Relaxed structures: I-42m Zr3GeO8(101) on P31c Si3N4(10-10)

3 cells of Zr3GeO8(101) on 2 of Si3N4(10-10), with [1-3-1] along [1-213]; the film is strained by +3.1% and −3.1% in the plane and +0.4% along its normal. The learned potential PET-MAD placed the film on the substrate, for up to three pairs of terminations. DFT then relaxed up to 6 Å on each side of the interface, with the rest of the substrate held and the rest of the film rigid, and the same atoms of each slab alone.

The interface (12 Ge, 96 N, 96 O, 72 Si and 36 Zr atoms), relaxed in r2SCAN+rVV10:
312
Lattice="5.6136 7.7442 0 -5.6136 7.7442 0 0 0 51.2" pbc="T T F"
Si -0.043 0.753 6.599
Si -0.043 8.497 6.599
N -4.016 8.797 6.741
N 1.598 8.797 6.741
N 2.188 3.832 6.876
N 2.188 11.576 6.876
N 0.08 6.882 7.09
N -1.338 9.376 7.071
N 4.275 9.376 7.071
N 0.08 14.626 7.09
Si -2.974 10.081 7.223
Si 2.639 10.081 7.223
N -2.663 6.314 7.447
N 2.951 6.314 7.447
Si -3.933 7.311 7.701
Si 1.681 7.311 7.701
Si -2.955 4.718 8.191
Si 2.658 4.718 8.191
Si -1.159 6.425 8.21
Si 4.455 6.425 8.21
N -1.267 4.861 8.886
Si -1.208 9.325 8.889
Si 4.406 9.325 8.889
N -1.267 12.605 8.886
N -2.721 10.049 9.04
N 2.893 10.049 9.04
N 0.167 2.43 9.378
N -4.028 7.73 9.371
N -1.152 7.704 9.384
N 1.585 7.73 9.371
N 4.462 7.704 9.384
N 0.167 10.174 9.378
N 1.467 4.974 9.504
N 1.467 12.718 9.504
Si -0.031 4.106 9.816
Si -0.031 11.85 9.816
Si -4.014 9.356 9.902
Si 1.6 9.355 9.902
Si -3.997 6.413 10.454
Si 1.617 6.413 10.454
Si -1.172 7.4 11.057
Si 4.442 7.4 11.057
N -0.316 3.872 11.548
N -2.595 6.502 11.453
N 0.223 6.506 11.476
N 3.018 6.502 11.453
N -0.316 11.616 11.548
N 0.223 14.25 11.476
N -4.083 9.431 11.623
N 1.53 9.431 11.623
N -1.277 8.902 11.928
N 4.337 8.902 11.928
Si -0.001 2.301 12.199
Si -0.001 10.045 12.199
Si -0.001 5.221 12.583
Si -0.001 12.966 12.583
Si -2.808 9.093 12.749
Si 2.806 9.093 12.749
Si -2.808 6.173 13.133
Si 2.806 6.173 13.133
N 1.53 5.03 13.403
N 1.53 12.774 13.403
N -1.277 5.559 13.708
N -1.277 13.303 13.708
N -3.123 7.744 13.784
N 2.491 7.744 13.784
N 0.218 2.664 13.885
N -2.589 10.372 13.906
N 0.218 10.409 13.885
N 3.025 10.372 13.906
Si 1.64 3.558 14.32
Si 1.64 11.303 14.32
Si -1.166 2.557 14.898
Si -1.166 10.301 14.898
Si -1.166 5.501 15.441
Si -1.166 13.245 15.441
Si -2.808 7.966 15.47
Si 2.806 7.966 15.47
N -1.277 8.772 15.714
N 4.337 8.772 15.714
N -1.163 3.872 16.019
N 1.644 3.872 16.019
N -2.589 6.324 15.998
N 0.218 6.324 16.04
N 3.025 6.324 15.998
N -1.163 11.616 16.019
N 1.644 11.616 16.019
N 0.218 14.068 16.04
N -4.083 8.772 16.324
N 1.53 8.772 16.324
Si -0.001 0.222 16.569
Si -3.973 5.501 16.597
Si 1.64 5.501 16.597
Si -0.001 7.966 16.569
Si 1.64 2.557 17.14
Si 1.64 10.301 17.14
Si -1.166 3.558 17.719
Si -1.166 11.303 17.719
N 0.218 2.628 18.132
N 0.218 10.372 18.132
N -2.589 10.409 18.153
N 3.024 10.409 18.153
N 1.53 5.559 18.33
N -0.316 7.744 18.255
N 5.298 7.744 18.255
N 1.53 13.303 18.33
N -1.277 5.03 18.635
N -1.277 12.774 18.635
Si -0.001 6.173 18.906
Si -0.001 13.917 18.906
Si -0.001 1.349 19.29
Si -0.001 9.093 19.29
Si -2.808 5.221 19.455
Si 2.806 5.221 19.455
Si -2.808 10.045 19.839
Si 2.806 10.045 19.839
N -4.083 8.902 20.11
N 1.53 8.902 20.11
N 4.333 9.449 20.373
N -1.249 9.459 20.443
N 2.541 3.885 20.53
N 2.479 11.631 20.517
N -2.577 6.495 20.61
N 0.218 6.503 20.59
N 3.031 6.506 20.578
N 0.229 14.246 20.581
Si -3.97 7.413 21.002
Si 1.634 7.405 21.013
Si -1.163 6.409 21.617
Si 4.44 6.447 21.566
Si -1.171 1.691 22.087
Si -2.854 4.135 22.23
Si 2.833 4.122 22.242
Si -1.161 9.386 22.184
N -1.309 4.926 22.517
N 0.189 2.541 22.642
N 4.46 7.802 22.6
N 2.997 10.204 22.647
N -1.301 12.773 22.584
N -1.163 7.734 22.711
N 1.629 7.675 22.701
N -3.995 7.78 22.665
N -2.583 10.207 22.724
N 1.536 4.851 23.141
N 0.153 10.12 23.058
Si 1.683 9.302 23.229
Si -4.048 9.422 23.157
N 1.592 12.733 23.213
Si -0.041 4.097 23.419
Si -0.07 12.505 23.834
Si 1.585 6.385 23.927
Si -3.924 6.585 23.917
Si 4.455 7.406 24.248
Si -1.092 7.361 24.396
N 0.129 14.125 24.694
N 0.156 6.372 24.879
N 2.956 6.803 24.877
N -4.166 9.432 24.878
Si 0.025 10.124 24.857
N -2.71 7.144 24.992
N 1.589 9.349 24.978
N -0.407 3.701 25.057
N 4.381 8.79 25.226
N -1.086 8.883 25.339
N -0.406 11.674 25.286
Si -2.837 8.777 25.621
Si -0.025 2.155 25.662
Si 2.78 8.364 25.689
Zr -0.28 4.989 26.682
O -2.212 5.372 26.966
O -2.664 9.477 27.114
Zr -0.439 13.56 27.053
O 1.607 4.386 27.202
O 2.791 7.966 27.226
O 0.173 2.07 27.279
O -4.425 7.181 27.571
Zr -0.702 8.529 27.582
O 0.317 6.836 27.71
O 0.97 9.696 27.848
O 0.911 12.447 27.843
Ge -3.021 11.045 28.069
Ge -3.17 6.062 28.24
O -1.577 12.093 28.269
Ge 2.367 8.917 28.631
O 4.626 6.988 28.832
O -1.943 7.342 28.844
O -0.703 4.564 28.943
O 3.845 9.733 29.042
Zr 0.17 1.045 29.081
O -1.104 9.741 29.137
Zr 0.197 11.288 29.405
O -3.568 10.149 29.487
Zr 0.272 6.127 29.649
O -3.24 5.182 29.804
O 2.082 7.622 29.788
O 1.877 5.027 30.231
O 1.744 10.21 30.231
O -4.054 7.747 30.342
Zr -1.924 3.582 30.491
Zr 3.612 6.221 30.571
Zr -2.178 8.678 30.579
O -0.114 2.504 30.749
O -0.204 12.841 30.651
O -0.265 7.737 30.804
O -0.539 5.065 31.474
O 4.936 7.529 31.533
O -0.574 10.227 31.488
Zr 1.318 3.59 31.673
Zr -4.322 6.166 31.652
Zr 1.271 8.771 31.727
O -3.093 4.504 32.158
O 3.323 4.639 32.245
O 2.442 7.102 32.165
O -2.343 7.162 32.225
O -3.106 9.735 32.156
O 3.299 9.753 32.206
Ge -1.049 6.108 32.834
Ge 4.564 8.689 32.834
Ge -1.049 11.27 32.834
O 0.24 2.013 33.428
O 0.24 7.175 33.428
O 0.24 12.338 33.428
O 1.052 4.533 33.5
O -4.562 7.114 33.5
O 1.052 9.695 33.5
Zr 2.249 6.172 33.965
Zr -3.365 8.754 33.965
Zr 2.249 11.335 33.965
O -1.433 5.054 34.217
O 4.18 7.635 34.217
O -1.433 10.217 34.217
O -1.863 7.717 34.912
O 3.751 10.299 34.912
O -1.863 12.88 34.912
Zr 0.004 3.55 35.104
Zr 0.004 8.712 35.104
Zr 0.004 13.875 35.104
O 1.866 7.7 35.304
O -3.747 10.282 35.304
O 1.866 12.863 35.304
O 1.431 5.037 35.998
O -4.183 7.618 35.998
O 1.431 10.2 35.998
Zr -2.248 6.173 36.225
Zr 3.365 8.755 36.225
Zr -2.248 11.336 36.225
O -1.035 4.551 36.706
O 4.579 7.133 36.706
O -1.035 9.714 36.706
O -0.222 2.046 36.789
O -0.222 7.209 36.789
O -0.222 12.371 36.789
Ge 1.047 6.108 37.37
Ge -4.567 8.689 37.37
Ge 1.047 11.27 37.37
O 3.148 4.533 38.036
O -3.277 4.594 37.964
O -2.466 7.114 38.036
O 2.336 7.175 37.964
O 3.148 9.695 38.036
O -3.277 9.757 37.964
Zr -1.268 3.591 38.501
Zr 4.345 6.172 38.501
Zr -1.268 8.754 38.501
O 0.663 5.054 38.752
O -4.951 7.635 38.752
O 0.663 10.217 38.752
O 0.217 2.545 39.444
O 0.217 7.708 39.444
O 0.217 12.871 39.444
Zr 2.082 3.527 39.631
Zr -3.532 6.109 39.631
Zr 2.082 8.69 39.631
O -1.66 5.123 39.796
O 3.953 7.704 39.796
O -1.66 10.286 39.796
O 3.533 4.964 40.552
O -2.081 7.545 40.552
O 3.533 10.127 40.552
Zr -0.176 1.018 40.768
Zr -0.176 6.181 40.768
Zr -0.176 11.344 40.768
O 1.011 4.54 41.272
O -4.602 7.121 41.272
O 1.807 7.137 41.28
O -3.807 9.719 41.28
O 1.011 9.703 41.272
O 1.807 12.3 41.28
Ge 2.978 5.973 41.889
Ge -2.635 8.554 41.889
Ge 2.979 11.136 41.889
O -1.342 4.554 42.335
O 4.272 7.136 42.335
O -1.342 9.717 42.335
O -0.352 1.893 42.719
O -0.352 7.056 42.719
O -0.352 12.219 42.719
Zr 0.826 3.632 43.173
O 2.667 4.895 43.244
O -2.946 7.477 43.244
Zr 0.826 8.795 43.173
O 2.667 10.058 43.244
Zr 0.826 13.958 43.173
Zr -1.57 5.812 43.896
Zr 4.044 8.393 43.896
Zr -1.57 10.975 43.896
O -3.4 5.178 44.2
O 2.213 7.759 44.2
O -3.4 10.341 44.2
O -0.106 4.661 44.608
O -0.106 9.824 44.608
O -0.106 14.987 44.608

The strained slab of I-42m Zr3GeO8(101) alone (12 Ge, 96 O and 36 Zr atoms), relaxed in r2SCAN+rVV10:
144
Lattice="5.6136 7.7442 0 -5.6136 7.7442 0 0 0 32" pbc="T T F"
O -1.922 9.837 7.051
O -2.11 5.248 7.192
O 1.784 4.343 7.341
O 3.541 7.545 7.26
Zr -0.27 4.316 7.508
O 0.076 2.355 7.736
O 1.259 9.214 7.836
Zr -0.638 13.963 7.814
O -4.423 7.228 7.923
Zr -0.643 8.482 7.859
O 0.267 6.519 7.978
O 0.888 12.487 8.02
Ge -2.74 10.989 8.123
Ge -3.17 5.971 8.408
Ge 2.696 8.466 8.505
O -1.557 12.239 8.761
O -1.924 7.316 9.103
Zr 0.289 1.262 9.401
O -0.692 4.441 9.404
O 3.768 9.59 9.367
O -0.781 9.678 9.428
O 4.781 7.102 9.51
O -3.364 10.048 9.53
Zr 0.359 11.421 9.67
O 2.17 7.414 9.873
O -3.262 5.074 10.005
Zr 0.333 6.158 9.969
O 1.847 4.962 10.625
O -3.995 7.797 10.706
O 1.711 10.29 10.668
Zr -2.006 3.498 10.875
Zr -2.106 8.709 10.855
Zr 3.589 6.174 11.018
O -0.164 12.804 11.043
O -0.075 2.503 11.057
O -0.2 7.725 11.118
O -0.557 5.065 11.832
O -0.63 10.167 11.887
Zr -4.313 6.249 11.994
O 4.953 7.452 12.006
Zr 1.301 3.613 12.082
Zr 1.246 8.856 12.052
O -3.094 4.536 12.506
O 2.412 7.14 12.475
O -3.124 9.748 12.463
O 3.32 4.668 12.643
O -2.311 7.203 12.566
O 3.321 9.773 12.558
Ge -1.039 6.129 13.191
Ge 4.575 8.71 13.191
Ge -1.039 11.291 13.191
O 0.251 2.034 13.786
O 0.251 7.196 13.786
O 0.251 12.359 13.786
O 1.062 4.554 13.857
O -4.551 7.135 13.857
O 1.062 9.716 13.857
Zr 2.26 6.193 14.323
Zr -3.354 8.775 14.323
Zr 2.26 11.356 14.323
O -1.423 5.075 14.574
O 4.191 7.656 14.574
O -1.423 10.238 14.574
O -1.853 2.575 15.27
O -1.853 7.738 15.27
O -1.853 12.901 15.27
Zr 0.015 3.571 15.461
Zr 0.015 8.733 15.461
Zr 0.015 13.896 15.461
O 1.877 7.721 15.661
O -3.737 10.303 15.661
O 1.877 12.884 15.661
O 1.441 5.058 16.356
O -4.172 7.639 16.356
O 1.441 10.221 16.356
Zr -2.238 6.194 16.583
Zr 3.376 8.776 16.583
Zr -2.238 11.357 16.583
O -0.212 2.067 17.146
O -1.024 4.572 17.064
O -0.212 7.229 17.146
O 4.589 7.153 17.064
O -1.024 9.735 17.064
O -0.212 12.392 17.146
Ge 1.057 6.129 17.727
Ge -4.556 8.71 17.727
Ge 1.057 11.291 17.727
O -3.267 4.615 18.322
O 2.347 7.196 18.322
O -3.267 9.778 18.322
O 3.158 4.553 18.394
O -2.455 7.135 18.394
O 3.158 9.716 18.394
Zr -1.258 3.612 18.859
Zr 4.356 6.193 18.859
Zr -1.258 8.775 18.859
O 0.673 5.075 19.11
O -4.94 7.656 19.11
O 0.673 10.238 19.11
O 0.227 2.566 19.801
O 0.227 7.729 19.801
O 0.227 12.892 19.801
Zr 2.092 3.548 19.988
Zr -3.521 6.13 19.988
Zr 2.092 8.711 19.988
O -1.65 5.144 20.154
O 3.964 7.725 20.154
O -1.65 10.307 20.154
O 3.543 4.985 20.91
O -2.07 7.566 20.91
O 3.543 10.148 20.91
Zr -0.166 1.039 21.125
Zr -0.166 6.202 21.125
Zr -0.166 11.365 21.125
O 1.022 4.561 21.629
O -4.592 7.142 21.629
O 1.817 7.158 21.638
O -3.796 9.74 21.638
O 1.022 9.724 21.629
O 1.817 12.321 21.638
Ge 2.989 5.994 22.247
Ge -2.624 8.575 22.247
Ge 2.989 11.157 22.247
O -1.331 4.575 22.693
O 4.282 7.156 22.693
O -1.331 9.738 22.693
O -0.342 1.914 23.076
O -0.342 7.077 23.076
O -0.341 12.24 23.076
Zr 0.836 3.653 23.53
Zr 0.836 8.816 23.53
Zr 0.836 13.979 23.53
O 2.678 4.916 23.602
O -2.936 7.498 23.602
O 2.678 10.079 23.602
Zr -1.559 5.833 24.253
Zr 4.054 8.414 24.253
Zr -1.559 10.995 24.253
O -3.39 5.199 24.558
O 2.224 7.78 24.558
O -3.39 10.361 24.558
O -0.096 4.682 24.966
O -0.096 9.845 24.966
O -0.096 15.008 24.966

The strained slab of I-42m Zr3GeO8(101) alone (12 Ge, 96 O and 36 Zr atoms), relaxed in r2SCAN+rVV10:
144
Lattice="5.6136 7.7442 0 -5.6136 7.7442 0 0 0 32" pbc="T T F"
O 3.085 4.989 7.005
O -2.531 7.565 7.008
O 3.084 10.156 7.002
O 0.441 4.631 7.25
O 0.436 9.793 7.247
O -5.179 7.231 7.277
Zr -1.215 3.639 7.761
Zr 4.395 6.216 7.766
Zr -1.218 8.795 7.761
O 0.288 2.376 8.345
O 0.288 7.538 8.345
O 0.288 12.7 8.342
Zr 1.942 3.994 8.362
Zr -3.672 6.578 8.37
Zr 1.941 9.164 8.356
O -1.881 5.351 8.673
O 3.721 7.932 8.673
O -1.883 10.513 8.668
O 3.462 5.296 9.561
O -2.154 7.878 9.561
O 3.461 10.46 9.558
Zr -0.361 1.188 9.802
Zr -0.357 6.354 9.809
Zr -0.359 11.515 9.806
O 0.853 4.721 10.067
O -4.759 7.306 10.078
O 0.854 9.885 10.066
O 1.652 7.385 10.444
O -3.956 9.975 10.439
O 1.657 12.554 10.438
Ge -2.672 3.744 10.937
Ge 2.94 6.325 10.94
Ge -2.673 8.908 10.94
O -1.337 4.782 11.469
O 4.274 7.363 11.469
O -1.337 9.947 11.467
O -0.577 2.137 11.588
O -0.58 7.304 11.592
O -0.576 12.464 11.591
Zr 0.681 3.737 11.974
Zr 0.681 8.902 11.975
Zr 0.681 14.065 11.978
O 2.554 5.171 12.234
O -3.059 7.757 12.236
O 2.554 10.336 12.232
O -3.47 5.279 12.978
O 2.143 7.861 12.978
O -3.47 10.442 12.978
Zr -1.603 6.274 13.169
Zr 4.011 8.856 13.169
Zr -1.603 11.437 13.169
O 0.259 5.263 13.369
O -5.354 7.844 13.369
O 0.259 10.425 13.369
O -0.176 2.599 14.064
O -0.176 7.762 14.064
O -0.176 12.925 14.064
Zr 1.758 6.317 14.291
Zr -3.855 8.898 14.291
Zr 1.758 11.48 14.291
O 2.972 4.695 14.772
O -2.642 7.276 14.772
O 2.972 9.857 14.772
O -1.829 4.771 14.854
O 3.784 7.352 14.854
O -1.829 9.934 14.854
Ge -0.56 3.67 15.435
Ge -0.56 8.833 15.435
Ge -0.56 13.995 15.435
O 0.729 4.737 16.03
O -4.885 7.319 16.03
O 0.729 9.9 16.03
O 1.54 7.258 16.102
O -4.073 9.839 16.102
O 1.541 12.42 16.102
Zr -2.876 6.316 16.567
Zr 2.738 8.897 16.567
Zr -2.876 11.479 16.567
O -0.944 2.616 16.818
O -0.944 7.779 16.818
O -0.944 12.942 16.818
O -1.374 5.279 17.514
O 4.239 7.861 17.514
O -1.374 10.442 17.514
Zr 0.493 1.112 17.705
Zr 0.493 6.275 17.705
Zr 0.493 11.437 17.705
O 2.355 5.263 17.905
O -3.258 7.844 17.905
O 2.355 10.425 17.905
O -3.694 5.18 18.6
O 1.92 7.762 18.6
O -3.694 10.343 18.6
Zr -1.759 3.735 18.827
Zr 3.854 6.317 18.827
Zr -1.759 8.898 18.827
O -0.546 2.113 19.308
O -0.546 7.276 19.308
O -0.546 12.439 19.308
O 0.267 4.771 19.39
O 0.267 9.934 19.39
O 0.267 15.096 19.39
Ge 1.53 3.664 19.988
Ge -4.084 6.245 19.988
Ge 1.53 8.827 19.988
O 2.842 4.696 20.526
O -2.772 7.277 20.526
O 2.842 9.858 20.526
O -1.978 4.615 20.719
O 3.635 7.197 20.719
O -1.978 9.778 20.719
Zr -0.764 1.08 21.023
Zr -0.764 6.243 21.023
Zr -0.764 11.406 21.023
O 1.085 2.615 21.352
O 1.085 7.778 21.352
O 1.085 12.941 21.352
O 0.695 5.223 22
O -4.919 7.804 22
O 0.695 10.386 22
Zr 2.466 6.262 22.345
Zr -3.148 8.843 22.345
Zr 2.466 11.425 22.345
O -1.234 2.502 22.512
O -1.234 7.665 22.512
O -1.234 12.828 22.512
Zr 0.442 3.599 23.457
O -1.403 5.083 23.522
O 4.211 7.665 23.522
Zr 0.442 8.762 23.457
O -1.403 10.246 23.522
Zr 0.442 13.925 23.457
O 1.549 7.203 23.774
O -4.065 9.784 23.774
O 1.549 12.366 23.774
O 2.25 4.614 23.924
O -3.364 7.195 23.924
O 2.25 9.777 23.924
Ge -1.68 6.709 24.093
Ge 3.934 9.29 24.093
Ge -1.679 11.871 24.093
O -0.712 2.624 25.012
O -0.712 7.787 25.012
O -0.711 12.95 25.012

The interface (12 Ge, 96 N, 96 O, 72 Si and 36 Zr atoms), relaxed in r2SCAN+rVV10:
312
Lattice="5.6136 7.7442 0 -5.6136 7.7442 0 0 0 51.2" pbc="T T F"
Si -0.043 0.753 6.601
Si -0.043 8.497 6.601
N -4.016 8.797 6.743
N 1.598 8.797 6.743
N 2.188 3.832 6.878
N 2.188 11.576 6.878
N 0.08 6.882 7.092
N -1.338 9.376 7.073
N 4.275 9.376 7.073
N 0.08 14.626 7.092
Si -2.974 10.081 7.225
Si 2.639 10.081 7.225
N -2.663 6.314 7.449
N 2.951 6.314 7.449
Si -3.933 7.311 7.703
Si 1.681 7.311 7.703
Si -2.955 4.718 8.193
Si 2.658 4.718 8.193
Si -1.159 6.425 8.212
Si 4.455 6.425 8.212
N -1.267 4.861 8.888
Si -1.208 9.325 8.891
Si 4.406 9.325 8.891
N -1.267 12.605 8.888
N -2.721 10.049 9.042
N 2.893 10.049 9.042
N 0.167 2.43 9.38
N -4.028 7.73 9.373
N -1.152 7.704 9.386
N 1.585 7.73 9.373
N 4.462 7.704 9.386
N 0.167 10.174 9.38
N 1.467 4.974 9.506
N 1.467 12.718 9.506
Si -0.031 4.106 9.818
Si -0.031 11.85 9.818
Si -4.014 9.356 9.904
Si 1.6 9.355 9.904
Si -3.997 6.413 10.456
Si 1.617 6.413 10.456
Si -1.172 7.4 11.059
Si 4.442 7.4 11.059
N -2.595 6.502 11.455
N 0.223 6.506 11.478
N 3.018 6.502 11.455
N 0.223 14.25 11.478
N -0.316 3.872 11.55
N -4.083 9.431 11.625
N 1.53 9.431 11.625
N -0.316 11.616 11.55
N -1.277 8.902 11.93
N 4.337 8.902 11.93
Si -0.001 2.301 12.201
Si -0.001 10.045 12.201
Si -0.001 5.221 12.585
Si -0.001 12.966 12.585
Si -2.808 9.093 12.751
Si 2.806 9.093 12.751
Si -2.808 6.173 13.135
Si 2.806 6.173 13.135
N 1.53 5.03 13.405
N 1.53 12.774 13.405
N -1.277 5.559 13.71
N -1.277 13.303 13.71
N -3.123 7.744 13.786
N 2.491 7.744 13.786
N 0.218 2.664 13.887
N -2.589 10.372 13.908
N 0.218 10.409 13.887
N 3.025 10.372 13.908
Si 1.64 3.558 14.322
Si 1.64 11.303 14.322
Si -1.166 2.557 14.9
Si -1.166 10.301 14.9
Si -1.166 5.501 15.443
Si -1.166 13.245 15.443
Si -2.808 7.966 15.472
Si 2.806 7.966 15.472
N -1.277 8.772 15.716
N 4.337 8.772 15.716
N -1.163 3.872 16.021
N 1.644 3.872 16.021
N -2.589 6.324 16
N 0.218 6.324 16.042
N 3.025 6.324 16
N -1.163 11.616 16.021
N 1.644 11.616 16.021
N 0.218 14.068 16.042
N -4.083 8.772 16.326
N 1.53 8.772 16.326
Si -0.001 0.222 16.571
Si -3.973 5.501 16.599
Si 1.64 5.501 16.599
Si -0.001 7.966 16.571
Si 1.64 2.557 17.142
Si 1.64 10.301 17.142
Si -1.166 3.558 17.721
Si -1.166 11.303 17.721
N 0.218 2.628 18.134
N 0.218 10.372 18.134
N -2.589 10.409 18.155
N 3.024 10.409 18.155
N 1.53 5.559 18.332
N -0.316 7.744 18.257
N 5.298 7.744 18.257
N 1.53 13.303 18.332
N -1.277 5.03 18.637
N -1.277 12.774 18.637
Si -0.001 6.173 18.908
Si -0.001 13.917 18.908
Si -0.001 1.349 19.292
Si -0.001 9.093 19.292
Si -2.808 5.221 19.457
Si 2.806 5.221 19.457
Si -2.808 10.045 19.841
Si 2.806 10.045 19.841
N -4.083 8.902 20.112
N 1.53 8.902 20.112
N -1.257 9.47 20.431
N 4.349 9.451 20.396
N 2.486 3.879 20.516
N 2.517 11.629 20.512
N -2.572 6.512 20.587
N 0.199 6.538 20.606
N 3.021 6.487 20.604
N 0.221 14.226 20.585
Si -3.975 7.396 20.99
Si 1.634 7.419 21.018
Si 4.441 6.372 21.586
Si -1.189 6.497 21.647
Si 4.421 9.364 22.106
Si -2.781 4.112 22.209
Si 2.743 4.099 22.235
Si -1.165 9.436 22.177
N -1.312 12.649 22.532
N -1.341 5.02 22.572
N 4.422 7.72 22.624
N -3.967 7.669 22.663
N 1.648 7.752 22.693
N -2.627 10.199 22.706
N 3.018 10.195 22.656
N -1.196 7.832 22.757
N 0.103 2.334 22.944
N 0.179 10.257 22.908
N 1.578 12.61 23.141
N 1.525 4.876 23.175
Si -3.974 9.291 23.203
Si 1.647 9.375 23.244
Si -0.003 11.934 23.493
Si -0.147 4.76 23.836
Si -3.974 6.423 23.875
Si 1.634 6.454 23.867
Si 4.465 7.326 24.269
Si -1.165 7.494 24.498
N 0.075 6.335 24.561
Si -0.216 2.206 24.701
N 0.141 14.112 24.717
N 2.973 6.721 24.931
N -4.258 9.284 24.892
N -2.76 6.977 25.018
N 1.717 9.332 24.968
N -0.589 3.754 25.176
N -0.192 11.648 25.244
N 4.356 8.751 25.283
N -0.869 8.778 25.598
Si 0.289 10.028 25.59
Si 2.788 8.278 25.79
Si -3.652 8.142 25.957
Zr -0.489 13.286 26.637
O -4.741 7.398 26.97
O 0.578 5.378 27.089
O -3.051 9.189 27.136
O 0.639 10.118 27.204
Zr -0.829 3.956 27.311
O 2.527 7.768 27.3
O -2.68 4.63 27.359
Zr -1.075 8.793 27.706
O 3.362 4.917 28.012
O 3.392 10.054 28.284
Zr 1.62 6.275 28.372
O -2.361 7.306 28.472
Zr 1.7 11.315 28.475
O 0.341 12.914 28.491
O 0.302 2.68 28.662
Zr -4.355 8.604 28.672
O 0.198 7.751 28.96
O -0.992 10.314 29.032
O 4.999 7.73 29.087
O -0.668 5.007 29.267
Ge 3.699 8.831 29.52
Ge -2.179 11.563 29.479
Ge -1.909 6.158 29.707
O 1.815 5.048 30.137
O -3.278 10.249 30.131
O -3.228 5.049 30.179
O 2.481 7.704 30.166
O 1.575 10.312 30.287
O -4.015 7.653 30.394
Zr 0.388 3.533 30.635
Zr 0.362 13.762 30.608
Zr 0.444 8.678 30.783
O -1.434 12.476 30.828
O -1.477 2.132 30.911
O -1.494 7.199 31.077
O -1.045 4.543 31.742
O 4.6 7.112 31.697
O -1.055 9.729 31.696
Zr 2.743 6.142 31.871
Zr -2.929 8.718 31.921
Zr 2.701 11.299 31.897
O 0.811 2.004 32.045
O 0.88 7.118 32.038
O 0.812 12.328 32.052
O 1.302 4.649 32.773
O -4.312 7.23 32.773
O 1.302 9.811 32.773
Zr -0.633 0.931 33
Zr -0.633 6.094 33
Zr -0.633 11.257 33
O -1.847 2.553 33.481
O -1.847 7.716 33.481
O -1.847 12.879 33.481
O -2.659 5.058 33.564
O 2.955 7.64 33.564
O -2.659 10.221 33.564
Ge 1.686 3.578 34.145
Ge -3.928 6.159 34.145
Ge 1.686 8.741 34.145
O 0.396 2.51 34.739
O 0.396 7.673 34.739
O 0.396 12.836 34.739
O -0.415 5.153 34.811
O 5.198 7.734 34.811
O -0.415 10.316 34.811
Zr -1.613 3.513 35.276
Zr 4.001 6.095 35.276
Zr -1.613 8.676 35.276
O 2.07 4.631 35.528
O -3.544 7.213 35.528
O 2.07 9.794 35.528
O -3.114 4.55 36.223
O 2.499 7.131 36.223
O -3.114 9.713 36.223
Zr 0.632 0.973 36.415
Zr 0.632 6.136 36.415
Zr 0.632 11.299 36.415
O -1.23 1.985 36.615
O -1.23 7.148 36.615
O -1.23 12.311 36.615
O -0.795 4.649 37.309
O 4.819 7.23 37.309
O -0.795 9.811 37.309
Zr -2.729 6.094 37.536
Zr 2.885 8.675 37.536
Zr -2.729 11.257 37.536
O 1.671 5.134 38.017
O -3.943 7.716 38.017
O 1.671 10.297 38.017
O 0.859 2.477 38.1
O 0.859 7.64 38.1
O 0.859 12.803 38.1
Ge -0.41 3.578 38.681
Ge -0.41 8.741 38.681
Ge -0.41 13.903 38.681
O -1.7 2.51 39.276
O -2.511 5.153 39.347
O -1.7 7.673 39.276
O 3.102 7.734 39.347
O -2.511 10.316 39.347
O -1.7 12.836 39.276
Zr 1.895 6.062 39.809
Zr -3.718 8.643 39.809
Zr 1.895 11.224 39.809
O -0.001 4.726 39.964
O -0.001 9.889 39.964
O -0.001 15.052 39.964
O 0.448 2.033 40.792
O 0.448 7.196 40.792
O 0.448 12.359 40.792
Zr -1.434 6.154 40.913
Zr 4.18 8.735 40.913
Zr -1.434 11.317 40.913
O 2.352 4.601 41.183
O -3.261 7.183 41.183
O 2.352 9.764 41.183
O -2.756 4.734 42.001
O 2.857 7.315 42.001
O -2.756 9.896 42.001
Zr 0.954 3.45 42.177
Zr 0.954 8.613 42.177
Zr 0.954 13.776 42.177
O -0.191 5.174 42.38
O 5.423 7.755 42.38
O -0.191 10.337 42.38
O -1.216 2.424 42.844
O -1.216 7.586 42.844
O -1.216 12.749 42.844
Ge -2.322 3.748 43.454
Ge 3.291 6.329 43.454
Ge -2.322 8.911 43.454
O 1.013 2.708 43.99
O 1.902 5.404 44.042
O 1.013 7.871 43.99
O -3.711 7.986 44.042
O 1.902 10.567 44.042
O 1.013 13.034 43.99
Zr -0.007 0.961 44.068
Zr -0.007 6.124 44.068
Zr -0.007 11.286 44.068
O -1.503 4.772 44.633
O 4.111 7.353 44.633
O -1.503 9.935 44.633
